Relaxed surfaces of BeTe (F-43m)

Miller indices refer to the conventional cell with roughly a = 5.7 Å. A slab's termination, or an adsorbate's site, needn't be the most stable one. Unless it was free, the lattice is the bulk crystal's, which may come from another functional.

A (110) slab (8 Be and 8 Te atoms), relaxed in r2SCAN+rVV10:
16
Lattice="3.9961 0 0 0 5.6513 0 0 0 28.2463" pbc="T T F"
Te 1.998 1.448 7.001
Be 0 0.328 7.624
Be 1.998 2.753 9.081
Te 0 4.166 9.156
Te 1.998 1.362 11.12
Be 0 5.597 11.155
Be 1.998 2.77 13.117
Te 0 4.181 13.137
Te 1.998 1.355 15.109
Be 0 5.596 15.129
Be 1.998 2.771 17.091
Te 0 4.188 17.126
Te 1.998 1.34 19.091
Be 0 5.579 19.166
Be 1.998 3.154 20.622
Te 0 4.274 21.246

A (110) slab (11 Be and 11 Te atoms), relaxed in r2SCAN+rVV10 with the first 6 atoms held:
22
Lattice="3.9961 0 0 0 5.6513 0 0 0 34.2404" pbc="T T F"
Be 0 0 15.122
Te 1.998 1.413 15.122
Be 1.998 2.826 17.12
Te 0 4.238 17.12
Be 0 0 19.118
Te 1.998 1.413 19.118
Te 1.998 1.504 7.006
Be 0 0.385 7.629
Be 1.998 2.808 9.086
Te 0 4.221 9.158
Te 1.998 1.417 11.127
Be 0 0 11.157
Be 1.998 2.824 13.127
Te 0 4.235 13.137
Be 1.998 2.824 21.114
Te 0 4.235 21.103
Be 0 0 23.083
Te 1.998 1.417 23.113
Te 0 4.221 25.082
Be 1.998 2.808 25.154
Be 0 0.385 26.611
Te 1.998 1.504 27.234
